Crystal record: Na2GeBr2Cl2 (Cmmm)

This crystal was modelled from Na2SnBr4 (Cmmm; itself a constructed crystal) by replacing Sn by Ge, then replacing 50% of the Br by Cl in an ordered pattern.

How was it computed?
HSE06: hybrid DFT (our DFT code), gave the structure
r2SCAN: meta-GGA DFT (our DFT code), relaxed for itself
PET-OMat-S: machine-learned potential, relaxed for itself

Computing times, on virtual CPUs of a shared AMD EPYC server
Method | k-points | One run
HSE06 (our DFT code) | 4×4×7 | 61 s on 2 CPUs
HSE06 (VASP) | 3×3×4 | not given
r2SCAN (our DFT code) | 4×4×7 | 38 s on 1 CPU
revTPSS (VASP) | 4×4×7 | not given
TM (VASP) | 4×4×7 | not given
HISS (our DFT code) | 3×3×4 | 48 s on 1 CPU
PET-OMat-S | n/a | under 1 s on 1 CPU
One run is the wall time to compute the 7-atom cell from scratch, at fixed geometry with those k-points, plus any analysis of its bands, orbitals and charges, which differs between methods. Semilocal runs correct the energies, forces and stresses of HSE06 (VASP) and HISS (our DFT code) for a coarse k-mesh, and a single run's time leaves them out.

The formation energy's elemental references include the Br2 molecule.

Where are the atoms?
data_Na2GeBr2Cl2
_symmetry_space_group_name_H-M 'Cmmm'
_symmetry_Int_Tables_number 65
_cell_length_a 7.995
_cell_length_b 12.034
_cell_length_c 4.013
_cell_angle_alpha 90
_cell_angle_beta 90
_cell_angle_gamma 90
loop_
_atom_site_label
_atom_site_fract_x
_atom_site_fract_y
_atom_site_fract_z
Na1 0.25 0.25 0
Br1 0.2528 0 0
Cl1 0 0.2761 0.5
Ge1 0 0.5 0.5

What does the calculation predict?
Band gap (eV): HSE06 gives 3.67, r2SCAN gives 3.15
Formation energy (eV/atom): HSE06 gives −1.365, r2SCAN gives −1.476, PET-OMat-S gives −1.422
Volume per atom (Å³): HSE06 gives 27.58, r2SCAN gives 26.78, PET-OMat-S gives 28.11
Bulk modulus (GPa): PET-OMat-S gives 16

In HSE06 the gap is indirect. Local-orbital LDA in the program SIESTA disagrees on the volume per atom, giving 24.14 Å³. LDA in the program GPAW disagrees on the volume per atom, giving 24.45 Å³.

What is known of its stability?
At 0 K, HSE06 finds it unstable, with imaginary vibration at the zone centre (down to 38i cm⁻¹), though PBEsol in our DFT code finds no imaginary vibration at the zone centre.